Relaxed structures from a DFT study of Hf(NEtMe)4 adsorbed on hydroxylated α-Al2O3(0001), with 15.3 bridging OH per nm²

They can include metastable forms and reference structures, such as a clean host or a free molecule. Learned potentials proposed many of the starting structures, and made any amorphous part.

A slab (Al49C12H53HfN4O84), relaxed in r2SCAN+rVV10 with the first 35 atoms held:
203
Lattice="12.5758 0 0 -6.2879 10.891 0 0 0 31" pbc="T T F"
Al 0.001 0 5
Al 8.085 1.556 5
Al 3.594 3.112 5
Al -0.897 4.668 5
Al 7.187 6.224 5
Al 2.696 7.78 5
Al -1.796 9.335 5
O 11.002 0.59 5.137
O 1.299 1.069 5.137
O 3.871 1.453 5.137
O 6.511 2.146 5.137
O 9.383 2.625 5.137
O -0.621 3.009 5.137
O 2.019 3.702 5.137
O 4.892 4.181 5.137
O 7.464 4.565 5.137
O -2.472 5.258 5.137
O 0.401 5.737 5.137
O 2.972 6.121 5.137
O 5.612 6.814 5.137
O -4.091 7.293 5.137
O -1.519 7.677 5.137
O 1.121 8.369 5.137
O 3.994 8.848 5.137
O 6.565 9.233 5.137
O -3.37 9.925 5.137
O -0.498 10.404 5.137
O 2.074 10.789 5.137
Al 5.391 1.038 6.002
Al 0.899 2.594 6.002
Al 8.984 4.149 6.002
Al 4.492 5.705 6.002
Al 0.001 7.261 6.002
Al -4.49 8.817 6.002
Al 3.594 10.373 6.002
Al 2.696 0.52 6.281
Al 10.78 2.075 6.281
Al 6.289 3.631 6.281
Al 1.797 5.186 6.281
Al -2.694 6.743 6.281
Al 5.391 8.299 6.281
Al 0.899 9.854 6.281
O 4.275 0.066 7.281
O 6.789 0.559 7.278
O 9.598 0.933 7.279
O -0.216 1.621 7.28
O 2.297 2.115 7.277
O 5.106 2.489 7.28
O 7.868 3.177 7.28
O 10.381 3.671 7.278
O 0.614 4.045 7.278
O 3.378 4.734 7.279
O 5.891 5.227 7.278
O 8.7 5.601 7.279
O -1.115 6.289 7.281
O 1.399 6.782 7.279
O 4.208 7.157 7.279
O 6.971 7.845 7.281
O -3.092 8.338 7.278
O -0.284 8.712 7.279
O 2.479 9.4 7.281
O 4.992 9.895 7.278
O -4.774 10.268 7.279
Al 0.003 -0.001 8.15
Al 8.085 1.554 8.15
Al 3.593 3.111 8.151
Al -0.897 4.666 8.152
Al 7.188 6.223 8.151
Al 2.696 7.777 8.151
Al -1.796 9.335 8.15
Al 5.385 1.039 8.612
Al 0.898 2.594 8.612
Al 8.981 4.151 8.611
Al 4.489 5.706 8.61
Al -0.002 7.26 8.611
Al -4.492 8.82 8.613
Al 3.591 10.373 8.611
O 8.361 0.12 9.465
O 11.185 0.478 9.469
O 1.112 0.965 9.468
O 3.864 1.675 9.464
O 6.695 2.032 9.467
O 9.195 2.519 9.464
O -0.623 3.231 9.461
O 2.205 3.593 9.462
O 4.705 4.077 9.465
O 7.464 4.789 9.464
O -2.289 5.145 9.471
O 0.211 5.63 9.466
O 2.972 6.343 9.463
O 5.797 6.702 9.469
O 8.299 7.189 9.468
O -1.519 7.899 9.465
O 1.305 8.258 9.466
O 3.808 8.744 9.467
O 6.562 9.456 9.463
O -3.186 9.813 9.469
O -0.682 10.299 9.465
Al 2.696 0.52 10.405
Al 10.778 2.074 10.38
Al 6.289 3.63 10.383
Al 1.792 5.182 10.389
Al -2.693 6.739 10.386
Al 5.391 8.297 10.386
Al 0.901 9.851 10.385
Al 12.554 0.021 10.719
Al 8.062 1.576 10.722
Al 3.569 3.126 10.721
Al -0.913 4.684 10.727
Al 7.165 6.244 10.722
Al 2.674 7.798 10.721
Al -1.817 9.354 10.718
O 6.943 0.442 11.618
H 4.814 0.612 11.628
O 9.605 1.1 11.569
O -0.417 1.549 11.626
O 2.444 2.007 11.61
H 0.336 2.167 11.616
O 5.118 2.654 11.551
O 7.662 3.097 11.631
O -2.047 3.551 11.602
O 0.627 4.218 11.57
O 3.178 4.656 11.629
O 6.04 5.111 11.606
H 3.926 5.278 11.608
O 8.705 5.769 11.574
O -1.319 6.21 11.631
O 1.542 6.669 11.588
H -0.562 6.821 11.637
O 4.215 7.321 11.568
O 6.764 7.765 11.632
O -2.939 8.222 11.616
O -0.277 8.879 11.572
O 2.274 9.319 11.631
O 5.143 9.78 11.614
O -4.771 10.431 11.566
O -2.214 10.873 11.621
H 8.416 3.711 11.653
H 7.515 8.382 11.652
H 3.028 9.932 11.65
H 7.362 0.147 12.431
H -1.645 3.256 12.423
H 6.437 4.81 12.427
H 1.881 6.382 12.438
H -2.525 7.931 12.432
H 5.551 9.49 12.434
H 9.767 1.373 12.472
H 2.749 1.85 12.516
H 5.295 2.846 12.47
H 0.834 4.379 12.498
H 8.857 6.056 12.474
H 4.378 7.585 12.473
H -0.118 9.166 12.472
H -4.605 10.7 12.469
H 4.166 4.984 13.704
H 5.007 1.026 13.807
H -1.072 4.646 13.83
H 0.698 1.141 13.855
H 0.259 6.466 13.91
H -3.366 10.774 13.928
H -0.51 3.042 14.352
H 5.723 4.997 14.538
H 5.215 2.58 14.645
C -0.519 4.105 14.61
C 4.679 5.341 14.608
H 1.894 6.421 14.578
H 4.7 6.441 14.55
C 4.688 1.621 14.673
N 3.242 1.813 14.688
N 0.841 4.615 14.725
C 0.863 6.082 14.746
C 2.579 0.519 14.762
C 1.065 0.647 14.761
H -5.696 10.555 14.817
Hf 2.484 3.596 15.461
H -1.097 4.207 15.54
H 5.038 1.092 15.577
H 0.724 1.218 15.633
H -3.391 10.879 15.677
N 4.01 4.875 15.806
H 0.391 7.792 15.99
C 0.367 6.702 16.05
H -0.659 6.403 16.271
H 6.703 4.953 16.582
H 1.001 6.393 16.886
C 4.606 5.351 17.041
H 4.712 6.447 17
N 1.91 3.083 17.33
H 3.57 1.796 17.412
H 5.874 3.639 17.424
H 0.074 4.042 17.4
C 5.964 4.725 17.353
H 3.914 5.13 17.857
C 2.75 2.141 18.05
C 0.725 3.476 18.071
H 6.351 5.101 18.302
H 2.18 1.253 18.363
H 0.163 2.576 18.374
H 3.204 2.578 18.948
H 1.558 5.227 19.036
C 1.011 4.322 19.309
H 0.077 4.619 19.791
H 1.603 3.776 20.045

A slab (Al49C12H53HfN4O84), relaxed in r2SCAN+rVV10 with the first 35 atoms held:
203
Lattice="12.5758 0 0 -6.2879 10.891 0 0 0 31" pbc="T T F"
Al 0.001 0 5
Al 8.085 1.556 5
Al 3.594 3.112 5
Al -0.897 4.668 5
Al 7.187 6.224 5
Al 2.696 7.78 5
Al -1.796 9.335 5
O 11.002 0.59 5.137
O 1.299 1.069 5.137
O 3.871 1.453 5.137
O 6.511 2.146 5.137
O 9.383 2.625 5.137
O -0.621 3.009 5.137
O 2.019 3.702 5.137
O 4.892 4.181 5.137
O 7.464 4.565 5.137
O -2.472 5.258 5.137
O 0.401 5.737 5.137
O 2.972 6.121 5.137
O 5.612 6.814 5.137
O -4.091 7.293 5.137
O -1.519 7.677 5.137
O 1.121 8.369 5.137
O 3.994 8.848 5.137
O 6.565 9.233 5.137
O -3.37 9.925 5.137
O -0.498 10.404 5.137
O 2.074 10.789 5.137
Al 5.391 1.038 6.002
Al 0.899 2.594 6.002
Al 8.984 4.149 6.002
Al 4.492 5.705 6.002
Al 0.001 7.261 6.002
Al -4.49 8.817 6.002
Al 3.594 10.373 6.002
Al 2.696 0.519 6.281
Al 10.78 2.075 6.28
Al 6.288 3.631 6.281
Al 1.797 5.187 6.281
Al -2.695 6.743 6.281
Al 5.391 8.298 6.281
Al 0.899 9.854 6.28
O 4.275 0.066 7.28
O 6.789 0.559 7.276
O 9.598 0.933 7.277
O -0.216 1.621 7.281
O 2.297 2.115 7.278
O 5.106 2.489 7.279
O 7.868 3.178 7.28
O 10.382 3.671 7.278
O 0.615 4.045 7.278
O 3.377 4.733 7.281
O 5.89 5.227 7.28
O 8.699 5.601 7.28
O -1.115 6.289 7.28
O 1.399 6.782 7.278
O 4.208 7.156 7.279
O 6.97 7.845 7.282
O -3.093 8.338 7.279
O -0.284 8.712 7.279
O 2.479 9.4 7.28
O 4.992 9.894 7.279
O -4.775 10.268 7.28
Al 8.086 1.554 8.147
Al -0.898 4.666 8.15
Al 2.697 7.777 8.15
Al 3.594 3.11 8.153
Al 7.187 6.222 8.154
Al -1.796 9.335 8.151
Al -6.286 10.89 8.151
Al 5.387 1.039 8.611
Al 0.897 2.594 8.611
Al 8.978 4.151 8.612
Al 4.49 5.704 8.612
Al -0.004 7.262 8.61
Al -4.494 8.818 8.614
Al 3.592 10.372 8.61
O 8.362 0.119 9.459
O 11.186 0.477 9.468
O 1.112 0.965 9.468
O 3.87 1.675 9.466
O 6.695 2.033 9.465
O 9.2 2.519 9.462
O -0.623 3.232 9.463
O 2.204 3.588 9.466
O 4.706 4.073 9.469
O 7.46 4.789 9.466
O -2.291 5.146 9.47
O 0.212 5.632 9.463
O 2.971 6.344 9.463
O 5.794 6.702 9.47
O 8.297 7.189 9.47
O -1.522 7.9 9.465
O 1.303 8.257 9.467
O 3.806 8.744 9.467
O 6.562 9.455 9.466
O -3.188 9.813 9.471
O -0.685 10.298 9.463
Al 2.696 0.519 10.395
Al 10.78 2.073 10.384
Al 6.288 3.627 10.397
Al 1.796 5.183 10.38
Al -2.695 6.742 10.39
Al 5.389 8.296 10.389
Al 0.898 9.852 10.381
Al 12.553 0.019 10.721
Al 8.066 1.574 10.711
Al 3.581 3.129 10.727
Al -0.923 4.689 10.72
Al 7.162 6.241 10.728
Al 2.669 7.8 10.721
Al -1.819 9.356 10.722
O 6.94 0.442 11.595
H 4.819 0.613 11.629
O 9.604 1.098 11.567
O -0.42 1.544 11.627
O 2.452 2.003 11.61
H 0.331 2.161 11.623
O 5.119 2.66 11.584
O 7.672 3.099 11.612
O -2.044 3.554 11.611
H 8.424 3.716 11.629
O 0.62 4.213 11.562
O 3.173 4.658 11.619
O 6.028 5.114 11.604
H 3.927 5.274 11.617
O 8.705 5.767 11.572
O -1.321 6.209 11.629
O 1.545 6.665 11.607
O 4.208 7.326 11.573
O 6.761 7.764 11.635
O -2.943 8.224 11.614
O -0.278 8.881 11.57
O 2.27 9.321 11.629
O 5.142 9.779 11.615
O -4.772 10.437 11.572
O -2.215 10.879 11.627
H -0.568 6.824 11.651
H 7.514 8.378 11.657
H 3.023 9.936 11.65
H 7.33 0.144 12.419
H -1.645 3.269 12.437
H 1.945 6.379 12.432
H -2.544 7.939 12.439
H 5.549 9.492 12.437
H 9.768 1.36 12.472
H 2.833 1.767 12.461
H 5.304 2.859 12.508
H 0.782 4.481 12.466
H 6.361 4.837 12.46
H 8.866 6.027 12.479
H 4.361 7.615 12.473
H -0.119 9.157 12.473
H -4.62 10.716 12.476
H 1.102 2.604 13.648
H 7.456 1.85 13.744
H 5.296 0.563 13.896
H 7.651 4.15 13.903
H 3.944 4.979 13.862
H 2.624 0.429 14.039
H 4.676 6.486 14.423
H 1.685 4.048 14.486
H 2.909 6.277 14.453
C 1.454 2.986 14.614
C 3.87 5.764 14.631
H 0.354 10.542 14.601
C 6.028 0.552 14.708
C 6.9 1.793 14.69
C 7.052 4.158 14.826
N 6.139 3.022 14.864
H 6.513 5.106 14.888
H 0.337 0.584 15.03
C 2.502 0.83 15.062
N 2.639 2.281 15.081
H 0.62 2.92 15.325
H 7.657 1.716 15.493
C 1.195 0.295 15.64
H 3.335 0.401 15.63
H 5.499 0.459 15.661
H 7.77 4.131 15.664
H -5.061 10.095 15.674
Hf 4.306 3.235 15.812
N 3.951 5.223 15.973
H 1.032 0.664 16.655
H 2.874 6.79 16.839
H 4.618 7.004 16.847
C 3.824 6.25 16.983
H 6.62 0.531 17.669
N 4.6 2.446 17.657
H 6.595 3.038 17.661
H 2.581 2.031 18.02
C 5.904 2.478 18.302
C 3.883 5.698 18.393
C 3.552 1.913 18.505
C 6.508 1.105 18.591
H 3.087 4.969 18.559
H 4.836 5.198 18.578
H 3.681 0.845 18.724
H 7.493 1.214 19.048
H 3.77 6.503 19.121
H 5.832 3.04 19.248
H 5.887 0.529 19.278
H 3.513 2.443 19.469

A slab (Al49C12H53HfN4O84), relaxed in r2SCAN+rVV10 with the first 35 atoms held:
203
Lattice="12.5758 0 0 -6.2879 10.891 0 0 0 31" pbc="T T F"
Al 0.001 0 5
Al 8.085 1.556 5
Al 3.594 3.112 5
Al -0.897 4.668 5
Al 7.187 6.224 5
Al 2.696 7.78 5
Al -1.796 9.335 5
O 11.002 0.59 5.137
O 1.299 1.069 5.137
O 3.871 1.453 5.137
O 6.511 2.146 5.137
O 9.383 2.625 5.137
O -0.621 3.009 5.137
O 2.019 3.702 5.137
O 4.892 4.181 5.137
O 7.464 4.565 5.137
O -2.472 5.258 5.137
O 0.401 5.737 5.137
O 2.972 6.121 5.137
O 5.612 6.814 5.137
O -4.091 7.293 5.137
O -1.519 7.677 5.137
O 1.121 8.369 5.137
O 3.994 8.848 5.137
O 6.565 9.233 5.137
O -3.37 9.925 5.137
O -0.498 10.404 5.137
O 2.074 10.789 5.137
Al 5.391 1.038 6.002
Al 0.899 2.594 6.002
Al 8.984 4.149 6.002
Al 4.492 5.705 6.002
Al 0.001 7.261 6.002
Al -4.49 8.817 6.002
Al 3.594 10.373 6.002
Al 2.696 0.519 6.281
Al 10.78 2.075 6.28
Al 6.289 3.632 6.28
Al 1.797 5.187 6.282
Al -2.694 6.742 6.281
Al 5.39 8.299 6.281
Al 0.899 9.854 6.28
O 4.276 0.065 7.28
O 6.789 0.559 7.277
O 9.598 0.932 7.278
O -0.216 1.621 7.28
O 2.297 2.115 7.278
O 5.106 2.489 7.279
O 7.868 3.178 7.279
O 10.381 3.672 7.277
O 0.615 4.045 7.28
O 3.377 4.734 7.28
O 5.891 5.227 7.278
O 8.699 5.602 7.279
O -1.113 6.288 7.283
O 1.398 6.782 7.281
O 4.207 7.156 7.28
O 6.971 7.846 7.281
O -3.091 8.338 7.279
O -0.283 8.712 7.28
O 2.478 9.4 7.281
O 4.992 9.894 7.278
O -4.774 10.268 7.28
Al 8.086 1.555 8.148
Al 3.593 3.111 8.15
Al -1.793 9.334 8.149
Al 0.001 0 8.15
Al -0.897 4.665 8.155
Al 7.187 6.223 8.15
Al 2.695 7.777 8.154
Al 5.388 1.04 8.609
Al 0.898 2.598 8.613
Al 8.983 4.152 8.61
Al 4.486 5.707 8.613
Al -0.001 7.256 8.615
Al -4.493 8.818 8.611
Al 3.59 10.372 8.61
O 8.36 0.12 9.463
O 11.185 0.476 9.467
O 1.112 0.966 9.467
O 3.868 1.676 9.46
O 6.698 2.033 9.463
O 9.194 2.518 9.46
O -0.627 3.23 9.457
O 2.207 3.591 9.47
O 4.707 4.077 9.465
O 7.465 4.79 9.463
O -2.288 5.149 9.466
O 0.214 5.627 9.477
O 2.967 6.341 9.468
O 5.798 6.701 9.465
O 8.299 7.19 9.468
O -1.517 7.901 9.469
O 1.301 8.256 9.472
O 3.805 8.743 9.464
O 6.564 9.457 9.464
O -3.186 9.814 9.468
O -0.684 10.303 9.466
Al 2.696 0.52 10.385
Al 10.778 2.075 10.379
Al 6.293 3.631 10.379
Al 1.795 5.183 10.412
Al -2.693 6.739 10.388
Al 5.39 8.298 10.382
Al 0.9 9.853 10.382
Al 12.553 0.021 10.722
Al 8.063 1.577 10.718
Al 3.58 3.131 10.717
Al -0.916 4.684 10.73
Al 7.163 6.245 10.722
Al 2.673 7.792 10.726
Al -1.82 9.356 10.718
O 5.127 2.643 11.544
O 6.946 0.444 11.62
H 4.818 0.608 11.64
O 9.604 1.099 11.567
O -0.425 1.548 11.62
O 2.453 2.006 11.611
H 0.322 2.172 11.618
O 7.663 3.099 11.627
O 10.509 3.559 11.58
H 8.418 3.712 11.645
O 0.623 4.207 11.566
O 3.18 4.649 11.635
O 6.038 5.111 11.607
H 3.924 5.276 11.646
O 8.702 5.772 11.574
O -1.324 6.207 11.636
O 1.549 6.668 11.612
H -0.559 6.807 11.65
O 4.222 7.322 11.554
O 6.763 7.767 11.63
O -2.94 8.224 11.615
H 7.518 8.38 11.649
O -0.282 8.897 11.586
O 2.278 9.326 11.618
O 5.142 9.78 11.613
H 3.035 9.938 11.633
O -4.767 10.438 11.567
O -2.219 10.879 11.628
H 7.379 0.151 12.426
H 2.838 1.717 12.442
H -1.722 3.31 12.44
H 6.433 4.815 12.431
H -2.527 7.934 12.432
H 5.542 9.48 12.433
H 9.775 1.363 12.47
H 5.344 2.83 12.456
H 0.839 4.207 12.505
H 8.856 6.056 12.475
H 1.854 6.398 12.486
H 4.403 7.554 12.464
H -0.164 9.266 12.462
H -4.585 10.679 12.475
H 3.885 3.932 13.728
H 0.272 7.463 13.687
H 2.7 8.323 13.713
H 0.903 1.544 13.852
H -1.019 2.705 13.98
H -0.968 4.465 14.127
H 4.551 6.622 14.227
H 5.488 4.151 14.439
H 4.674 2.575 14.553
C -0.691 3.531 14.632
C 4.509 3.665 14.594
C 0.516 7.16 14.712
C 2.826 7.856 14.7
H 4.949 8.27 14.745
C 1.202 2.057 14.776
N 0.761 3.45 14.758
H 2.29 1.996 14.869
N 1.904 6.745 14.852
C 4.27 7.43 14.91
H -0.166 6.334 14.966
H 0.274 7.991 15.393
H 2.57 8.64 15.433
H 0.777 1.49 15.62
Hf 2.026 4.858 15.606
H 10.051 3.444 15.791
N 3.894 4.103 15.829
H 4.431 7.062 15.926
C -1.445 3.434 15.957
H -1.193 2.513 16.487
H 5.516 1.937 16.594
H -1.185 4.274 16.605
H 5.698 4.431 16.843
C 4.728 3.93 17.002
C 4.978 2.471 17.379
N 1.422 5.125 17.519
H 1.063 7.166 17.521
H 4.032 1.956 17.554
H 1.405 3.031 17.693
H 4.243 4.44 17.839
C 1.136 6.348 18.244
H 5.577 2.408 18.29
C 1.245 3.922 18.311
H 0.227 3.851 18.722
H 0.15 6.269 18.733
H 3.163 6.837 18.817
H 1.95 3.857 19.151
C 2.187 6.71 19.291
H 1.924 7.644 19.793
H 2.279 5.938 20.056

A slab (Al49C12H53HfN4O84), relaxed in r2SCAN+rVV10 with the first 35 atoms held:
203
Lattice="12.5758 0 0 -6.2879 10.891 0 0 0 31" pbc="T T F"
Al 0.001 0 5
Al 8.085 1.556 5
Al 3.594 3.112 5
Al -0.897 4.668 5
Al 7.187 6.224 5
Al 2.696 7.78 5
Al -1.796 9.335 5
O 11.002 0.59 5.137
O 1.299 1.069 5.137
O 3.871 1.453 5.137
O 6.511 2.146 5.137
O 9.383 2.625 5.137
O -0.621 3.009 5.137
O 2.019 3.702 5.137
O 4.892 4.181 5.137
O 7.464 4.565 5.137
O -2.472 5.258 5.137
O 0.401 5.737 5.137
O 2.972 6.121 5.137
O 5.612 6.814 5.137
O -4.091 7.293 5.137
O -1.519 7.677 5.137
O 1.121 8.369 5.137
O 3.994 8.848 5.137
O 6.565 9.233 5.137
O -3.37 9.925 5.137
O -0.498 10.404 5.137
O 2.074 10.789 5.137
Al 5.391 1.038 6.002
Al 0.899 2.594 6.002
Al 8.984 4.149 6.002
Al 4.492 5.705 6.002
Al 0.001 7.261 6.002
Al -4.49 8.817 6.002
Al 3.594 10.373 6.002
Al 2.696 0.519 6.281
Al 10.78 2.075 6.281
Al 6.289 3.631 6.28
Al 1.797 5.187 6.282
Al -2.694 6.742 6.281
Al 5.39 8.299 6.281
Al 0.899 9.854 6.281
O 4.276 0.065 7.281
O 6.789 0.559 7.278
O 9.598 0.932 7.278
O -0.217 1.622 7.281
O 2.297 2.115 7.277
O 5.107 2.489 7.278
O 7.868 3.177 7.28
O 10.381 3.671 7.277
O 0.614 4.044 7.28
O 3.377 4.733 7.281
O 5.89 5.227 7.278
O 8.699 5.601 7.278
O -1.114 6.289 7.281
O 1.399 6.782 7.279
O 4.208 7.156 7.28
O 6.97 7.845 7.28
O -3.092 8.338 7.278
O -0.282 8.712 7.28
O 2.479 9.4 7.281
O 4.992 9.894 7.279
O -4.774 10.268 7.279
Al 8.087 1.555 8.149
Al 3.594 3.11 8.149
Al 7.188 6.223 8.149
Al 0.001 0 8.15
Al -0.899 4.667 8.153
Al 2.696 7.778 8.152
Al -1.794 9.333 8.151
Al 5.389 1.036 8.61
Al 0.893 2.596 8.613
Al 8.981 4.149 8.61
Al 4.488 5.706 8.612
Al -0.001 7.259 8.613
Al -4.493 8.819 8.61
Al 3.592 10.374 8.612
O 8.36 0.118 9.465
O 11.186 0.477 9.47
O 1.113 0.965 9.463
O 3.871 1.676 9.461
O 6.693 2.031 9.467
O 9.195 2.516 9.461
O -0.631 3.231 9.463
O 2.203 3.589 9.469
O 4.707 4.075 9.465
O 7.462 4.789 9.462
O -2.289 5.149 9.464
O 0.214 5.629 9.469
O 2.971 6.343 9.466
O 5.795 6.702 9.469
O 8.298 7.19 9.464
O -1.52 7.9 9.465
O 1.305 8.256 9.47
O 3.808 8.744 9.469
O 6.564 9.457 9.463
O -3.185 9.812 9.468
O -0.683 10.299 9.468
Al 2.698 0.517 10.382
Al 10.777 2.075 10.396
Al 6.291 3.628 10.383
Al 1.795 5.184 10.395
Al -2.694 6.741 10.383
Al 5.392 8.299 10.387
Al 0.9 9.851 10.388
Al 12.557 0.024 10.719
Al 8.065 1.57 10.718
Al 3.575 3.13 10.717
Al -0.924 4.68 10.726
Al 7.163 6.245 10.719
Al 2.675 7.798 10.724
Al -1.817 9.355 10.723
O 6.943 0.442 11.617
O 9.607 1.1 11.571
O -0.419 1.549 11.619
O 2.452 1.996 11.603
H 0.318 2.184 11.636
O 5.116 2.655 11.569
O 7.669 3.1 11.615
O 10.503 3.565 11.591
H 8.429 3.708 11.609
O 0.617 4.203 11.561
O 3.177 4.652 11.626
O 6.042 5.11 11.611
H 3.929 5.269 11.648
O 8.703 5.777 11.566
O -1.316 6.209 11.626
O 1.55 6.666 11.609
H -0.559 6.819 11.642
O 4.217 7.325 11.572
O 6.766 7.766 11.629
O -2.94 8.221 11.614
H 7.521 8.379 11.648
O -0.276 8.878 11.571
O 2.274 9.32 11.632
O 5.15 9.781 11.617
O -4.766 10.435 11.565
O -2.218 10.876 11.629
H 4.823 0.6 11.652
H 3.026 9.936 11.655
H 7.354 0.148 12.434
H 2.849 1.703 12.427
H 6.442 4.828 12.437
H 1.933 6.375 12.44
H -2.537 7.931 12.436
H 5.568 9.478 12.428
H 9.774 1.37 12.475
H 5.277 2.922 12.473
H -1.874 3.355 12.511
H 0.734 4.37 12.497
H 8.85 6.067 12.467
H 4.377 7.593 12.477
H -0.111 9.144 12.475
H -4.592 10.693 12.47
H 2.31 3.662 13.652
H 8.42 4.171 13.765
H -0.471 1.141 13.88
H 8.335 1.876 13.915
H -2.067 5.564 13.867
H 0.592 5.775 13.912
H 1.776 2.232 14.546
H 5.243 10.493 14.518
H -5.596 10.867 14.52
C 1.945 3.31 14.626
H -3.441 6.398 14.623
C 12.265 0.406 14.686
C 8.997 4.246 14.698
C -2.776 5.532 14.701
H 9.556 0.955 14.832
C 8.969 1.877 14.815
N 9.825 3.057 14.849
C 0.758 5.427 14.947
H 2.907 5.786 14.862
N 0.71 3.969 15.038
H 2.755 3.457 15.353
H 1.951 7.153 15.439
H 8.251 4.278 15.514
H -0.084 5.831 15.518
C 2.042 6.065 15.469
H -2.226 5.648 15.64
H 8.281 1.846 15.677
Hf -0.901 2.947 15.792
N -0.434 0.987 16.009
H 2.244 5.766 16.5
H 5.36 10.069 16.935
H -5.501 10.451 16.927
C 12.363 0.01 17.051
N -1.217 3.768 17.619
H 9.174 5.495 17.619
H 9.425 3 17.668
H 0.759 4.375 17.94
C 10.072 3.636 18.285
C -0.336 0.593 18.444
C -0.212 4.421 18.435
H 11.24 0.997 18.611
H 0.38 1.403 18.593
C 9.35 4.955 18.551
H -0.436 5.48 18.624
H 8.384 4.769 19.025
H 10.206 3.106 19.242
H -2.652 5.601 19.216
H 6.141 10.715 19.195
H -0.115 3.927 19.414

The free adsorbate (C12H32HfN4), relaxed in r2SCAN+rVV10:
49
C12H32HfN4
Hf 0.013 -0.349 -0.17
C 2.897 1.93 1.595
C 1.637 2.099 0.75
N 1.462 1.09 -0.279
C 2.416 1.203 -1.363
H 2.909 0.942 2.061
H 3.8 2.031 0.992
H 2.94 2.685 2.383
H 1.64 3.102 0.292
H 0.764 2.075 1.414
H 2.196 0.466 -2.14
H 2.375 2.2 -1.83
H 3.455 1.036 -1.045
C -0.109 0.384 3.844
C -0.972 -0.012 2.649
N -0.355 -0.964 1.739
C -0.165 -2.277 2.32
H 0.845 0.796 3.509
H 0.1 -0.474 4.484
H -0.616 1.135 4.453
H -1.93 -0.417 3.016
H -1.232 0.893 2.08
H 0.574 -2.284 3.132
H 0.18 -2.979 1.558
H -1.106 -2.671 2.733
C -1.958 2.948 -1.311
C -1.674 1.56 -1.879
N -1.69 0.498 -0.885
C -3.025 0.132 -0.457
H -1.204 3.205 -0.564
H -2.939 2.993 -0.835
H -1.936 3.704 -2.099
H -2.401 1.331 -2.675
H -0.688 1.577 -2.359
H -3.565 0.961 0.021
H -2.978 -0.684 0.27
H -3.637 -0.212 -1.305
C -1.276 -2.256 -2.901
C 0.098 -2.697 -2.437
N 0.577 -1.931 -1.309
C 1.873 -2.396 -0.843
H -1.605 -2.86 -3.748
H -1.27 -1.207 -3.205
H -2.01 -2.362 -2.099
H 0.813 -2.621 -3.274
H 0.067 -3.767 -2.17
H 2.646 -2.319 -1.621
H 1.841 -3.442 -0.504
H 2.223 -1.794 0.01
